Relaxed structures: Ca0.5Pb0.5HfO3/SrZr0.75Hf0.25O3 on Ba0.5Sr0.5Hf0.25Sn0.75O3(001)

Each layer is strained to the substrate's lattice, and an alloy is one ordered cell. In a superlattice, the layers' middles were held while the interfaces relaxed.

Bulk Ca0.5Pb0.5HfO3, strained in its (001) plane, started from a⁻a⁻c⁺ tilts (Ca0.5Pb0.5HfO3), relaxed in r2SCAN:
{"group": "P2_1/m", "cell": {"a": 5.798, "b": 8.038, "c": 5.798, "beta": 90.0}, "sites": [["Ca", "2e", 0.4914, 0.25, 0.0376], ["Hf", "2a", 0, 0, 0], ["Hf", "2d", 0.5, 0, 0.5], ["O", "2e", 0.0968, 0.75, 0.0011], ["O", "2e", 0.4243, 0.75, 0.5402], ["O", "4f", 0.2212, 0.0432, 0.2786], ["O", "4f", 0.2902, 0.0507, 0.7895], ["Pb", "2e", 0.0148, 0.25, 0.5189]]}

Bulk Ca0.5Pb0.5HfO3, strained in its (001) plane, started from a⁻a⁻c⁻ tilts (Ca0.5Pb0.5HfO3), relaxed in r2SCAN:
{"group": "Pmma", "cell": {"a": 8.034, "b": 5.798, "c": 5.798}, "sites": [["Ca", "2f", 0.25, 0.5, 0.4837], ["Hf", "2b", 0, 0.5, 0], ["Hf", "2c", 0, 0, 0.5], ["O", "2e", 0.25, 0, 0.5813], ["O", "2f", 0.25, 0.5, 0.8967], ["O", "8l", 0.0528, 0.2565, 0.2561], ["Pb", "2e", 0.25, 0, 0.0235]]}

Bulk SrZr0.75Hf0.25O3, strained in its (001) plane, started from a⁻a⁻c⁺ tilts (SrZr0.75Hf0.25O3), relaxed in r2SCAN:
{"group": "P-1", "cell": {"a": 5.798, "b": 5.798, "c": 8.207, "alpha": 90.01, "beta": 90.01, "gamma": 90.0}, "sites": [["Hf", "1h", 0.5, 0.5, 0.5], ["O", "2i", 0.0175, 0.9269, 0.2501], ["O", "2i", 0.2131, 0.2868, 0.0383], ["O", "2i", 0.2173, 0.2845, 0.462], ["O", "2i", 0.2845, 0.7824, 0.5383], ["O", "2i", 0.287, 0.7868, 0.9614], ["O", "2i", 0.4832, 0.4277, 0.7489], ["Sr", "2i", 0.0283, 0.5058, 0.7492], ["Sr", "2i", 0.4719, 0.0057, 0.2507], ["Zr", "1a", 0, 0, 0], ["Zr", "1b", 0, 0, 0.5], ["Zr", "1e", 0.5, 0.5, 0]]}

Bulk SrZr0.75Hf0.25O3, strained in its (001) plane, started from a⁻a⁻c⁻ tilts (SrZr0.75Hf0.25O3), relaxed in r2SCAN:
{"group": "P-1", "cell": {"a": 5.798, "b": 5.798, "c": 8.25, "alpha": 90.11, "beta": 90.13, "gamma": 90.0}, "sites": [["Hf", "1h", 0.5, 0.5, 0.5], ["O", "2i", 0.0424, 0.9576, 0.2501], ["O", "2i", 0.2017, 0.2984, 0.0002], ["O", "2i", 0.2108, 0.7087, 0.5378], ["O", "2i", 0.2943, 0.7942, 0.9624], ["O", "2i", 0.2951, 0.2067, 0.4997], ["O", "2i", 0.4586, 0.5417, 0.251], ["Sr", "2i", 0.0053, 0.5052, 0.2459], ["Sr", "2i", 0.4943, 0.9945, 0.2557], ["Zr", "1a", 0, 0, 0], ["Zr", "1b", 0, 0, 0.5], ["Zr", "1e", 0.5, 0.5, 0]]}

A superlattice of the two layers (5 Ca, 14 Hf, 72 O, 6 Pb, 13 Sr and 10 Zr atoms), relaxed in r2SCAN:
120
Lattice="5.798 0 0 0 5.798 0 0.0037 -0.0038 48.7757" pbc="T T T"
Hf 5.796 0.012 0.001
O 4.526 4.147 0.282
O 4.065 1.158 0.35
Pb 5.728 2.852 1.977
O 2.464 3.136 2.012
Ca 2.941 5.565 2.022
O 0.552 5.772 2.009
O 4.102 1.206 3.616
O 4.521 4.176 3.664
Hf 5.793 0.011 4.019
Hf 2.903 2.894 4.02
O 1.282 1.613 4.363
O 1.683 4.576 4.424
Ca 2.847 0.218 6.025
O 3.34 2.667 6.028
Pb 0.09 3.022 6.024
O 5.236 5.78 6.027
O 1.682 4.578 7.631
O 1.283 1.616 7.69
Hf 5.798 0 8.038
Hf 2.899 2.899 8.038
O 4.116 1.22 8.445
O 4.515 4.182 8.385
O 0.561 0.007 10.047
Pb 5.712 2.789 10.047
O 2.46 3.132 10.047
Ca 2.949 5.58 10.047
O 4.116 1.22 11.649
O 4.515 4.182 11.709
Hf 5.798 0 12.056
Hf 2.899 2.899 12.056
O 1.283 1.616 12.404
O 1.682 4.578 12.464
Ca 2.849 0.218 14.066
O 3.338 2.666 14.066
Pb 0.086 3.009 14.066
O 5.237 5.791 14.066
O 1.276 1.627 15.722
O 1.687 4.587 15.67
Hf 2.903 2.9 16.072
Hf 5.798 5.794 16.066
O 4.514 4.189 16.424
O 4.12 1.226 16.483
O 0.563 0.059 18.071
Pb 5.719 2.752 18.093
O 2.452 3.118 18.07
Ca 2.95 5.57 18.077
O 4.117 1.242 19.702
O 4.451 4.238 19.755
Hf 2.884 2.894 20.08
Hf 0.006 5.766 20.069
O 1.271 1.62 20.411
O 1.622 4.536 20.412
Sr 2.874 0.126 22.111
O 5.388 0.111 22.116
Pb 0.061 2.816 22.146
O 3.284 2.782 22.121
O 1.248 1.666 23.901
O 1.704 4.6 23.911
Zr 2.915 2.897 24.195
Zr 0.002 5.756 24.176
O 4.162 1.263 24.517
O 4.539 4.171 24.537
O 0.428 0.112 26.223
Sr 5.767 2.712 26.237
O 2.475 2.986 26.239
Sr 2.931 5.638 26.232
O 4.154 1.26 27.964
O 4.539 4.145 27.955
Hf 2.902 2.897 28.274
Zr 0.002 5.793 28.269
O 1.266 1.645 28.588
O 1.652 4.536 28.584
Sr 2.868 0.164 30.311
O 3.324 2.8 30.31
Sr 0.034 3.06 30.311
O 5.372 5.692 30.316
O 1.237 1.663 32.045
O 1.665 4.561 32.048
Zr 5.799 -0.001 32.362
Zr 2.9 2.898 32.362
O 4.136 1.234 32.676
O 4.563 4.132 32.679
O 0.426 0.1 34.415
Sr 5.767 2.734 34.42
O 2.482 2.994 34.423
Sr 2.934 5.632 34.42
O 4.15 1.258 36.153
O 4.538 4.146 36.151
Zr 5.8 -0.002 36.465
Hf 2.901 2.897 36.465
O 1.264 1.647 36.779
O 1.652 4.536 36.778
Sr 2.868 0.162 38.51
O 3.321 2.799 38.508
Sr 0.035 3.06 38.511
O 5.376 5.694 38.516
O 1.237 1.662 40.254
O 1.665 4.56 40.255
Zr 5.799 -0.003 40.571
Zr 2.901 2.896 40.567
O 4.135 1.231 40.883
O 4.564 4.13 40.885
O 0.422 0.094 42.624
Sr 5.766 2.734 42.628
O 2.482 2.994 42.629
Sr 2.931 5.629 42.626
O 4.15 1.256 44.35
O 4.533 4.145 44.366
Zr 5.795 0 44.679
Hf 2.899 2.89 44.668
O 1.265 1.641 44.98
O 1.642 4.525 44.985
Sr 2.862 0.139 46.72
O 3.33 2.781 46.712
Sr 0.035 3.075 46.697
O 5.367 5.705 46.732
O 1.229 1.622 48.402
O 1.604 4.51 48.392
Zr 2.87 2.873 48.75
